Relaxed surfaces of AcHf2N3 (P-3m1)

Miller indices refer to the conventional cell with roughly a = 3.4 Å, c = 8.4 Å. A slab's termination, or an adsorbate's site, needn't be the most stable one. Unless it was free, the lattice is the bulk crystal's, which may come from another functional.

A (01-13) slab (10 Ac, 20 Hf and 30 N atoms), relaxed in r2SCAN:
60
Lattice="6.6462 0 0 -1.6615 12.321 0 0 0 26.0659" pbc="T T F"
Ac 4.985 11.557 7.527
N -0.058 10.149 8.693
N 3.381 10.148 8.694
Hf 4.984 8.664 9.033
Hf 1.662 8.892 8.966
N 0.014 7.262 9.126
N 3.308 7.262 9.124
N 0.005 4.241 9.309
N 3.317 4.24 9.308
Hf 1.66 5.641 9.344
Hf 4.986 5.566 9.367
Ac 1.659 2.047 9.636
Ac 4.978 2.015 9.661
N 4.985 12.224 10.495
N 1.662 12.239 10.638
Hf 0.013 10.891 10.734
Hf 3.311 10.886 10.736
N 1.661 9.173 11.055
N 4.985 9.164 11.071
N 1.661 6.085 11.362
N 4.985 6.079 11.382
Hf 0.01 7.541 11.402
Hf 3.313 7.541 11.402
Ac -0.001 3.986 11.977
Ac 3.321 3.982 11.972
N 1.661 1.916 12.547
N 4.983 1.916 12.54
Hf -0.001 0.522 12.704
Hf 3.323 0.539 12.713
N 0 11.202 13.033
N 3.323 11.202 13.033
Hf 4.985 9.543 13.353
Hf 1.663 9.561 13.362
N 0 8.167 13.519
N 3.324 8.167 13.526
Ac 1.662 6.097 14.089
Ac 4.987 6.101 14.094
Hf 1.652 2.542 14.664
Hf 4.994 2.542 14.664
N 0 3.998 14.704
N 3.323 4.003 14.684
N 0.001 0.91 15.011
N 3.323 0.919 14.995
Hf -0.013 11.513 15.332
Hf 3.336 11.518 15.329
N 4.984 10.165 15.428
N 1.661 10.18 15.571
Ac 0.003 8.036 16.429
Ac 3.33 8.068 16.405
Hf 0.001 4.442 16.722
Hf 3.322 4.517 16.698
N 1.656 5.842 16.756
N 4.991 5.843 16.757
N 1.648 2.821 16.94
N 5 2.821 16.942
Hf 3.324 1.419 17.033
Hf -0.001 1.191 17.1
N 0.058 12.255 17.373
N 3.265 12.256 17.372
Ac 1.661 10.847 18.539
